Relaxed crystal structures

Mg2CdZn2Se5 (C2), relaxed in r2SCAN:
{"group": "C2", "cell": {"a": 13.04, "b": 5.875, "c": 9.235, "beta": 134.42}, "sites": [["Cd", "2a", 0, 0, 0], ["Mg", "4c", 0.4034, -0.0022, 0.2063], ["Zn", "4c", 0.8025, -0.002, 0.4047], ["Se", "4c", 0.2088, 0.2667, 0.1111], ["Se", "4c", 0.6122, 0.2422, 0.318], ["Se", "2b", 0, 0.2305, 0.5]]}

CsZnAuSe2 (Cmme), relaxed in r2SCAN:
{"group": "Cmme", "cell": {"a": 6.336, "b": 13.82, "c": 6.692}, "sites": [["Cs", "4g", 0, 0.25, 0.269], ["Zn", "4a", 0.25, 0, 0], ["Au", "4d", 0, 0, 0.5], ["Se", "8m", 0, 0.1005, 0.8004]]}
